Relaxed structures: MoRu8

In MoRu8, every Mo atom was replaced by Cr or W. Each began in the structure of MoRu8, and the atoms and the lattice relaxed within its symmetry.

MoRu8 (I4/mmm), relaxed in BEEF-vdW (VASP):
{"group": "I4/mmm", "cell": {"a": 8.154, "c": 3.839}, "sites": [["Mo", "2a", 0, 0, 0], ["Ru", "8h", 0.1681, 0.1681, 0.5], ["Ru", "8i", 0, 0.3342, 0]]}

MoRu8 (I4/mmm), relaxed in HSE06 (our DFT code):
{"group": "I4/mmm", "cell": {"a": 8.022, "c": 3.776}, "sites": [["Mo", "2a", 0, 0, 0], ["Ru", "8h", 0.1693, 0.1693, 0.5], ["Ru", "8i", 0, 0.3344, 0]]}

MoRu8 (I4/mmm), relaxed in HSE03 (our DFT code):
{"group": "I4/mmm", "cell": {"a": 8.029, "c": 3.779}, "sites": [["Mo", "2a", 0, 0, 0], ["Ru", "8h", 0.169, 0.169, 0.5], ["Ru", "8i", 0, 0.3345, 0]]}

CrRu8 (I4/mmm), relaxed in HSE06 (our DFT code):
{"group": "I4/mmm", "cell": {"a": 7.951, "c": 3.726}, "sites": [["Cr", "2a", 0, 0, 0], ["Ru", "8h", 0.1661, 0.1661, 0.5], ["Ru", "8i", 0, 0.3309, 0]]}

CrRu8 (I4/mmm), relaxed in HSE03 (our DFT code):
{"group": "I4/mmm", "cell": {"a": 7.954, "c": 3.732}, "sites": [["Cr", "2a", 0, 0, 0], ["Ru", "8h", 0.1658, 0.1658, 0.5], ["Ru", "8i", 0, 0.3309, 0]]}

WRu8 (I4/mmm), relaxed in HSE03 (our DFT code):
{"group": "I4/mmm", "cell": {"a": 8.042, "c": 3.781}, "sites": [["Ru", "8h", 0.1694, 0.1694, 0.5], ["Ru", "8i", 0, 0.3348, 0], ["W", "2a", 0, 0, 0]]}
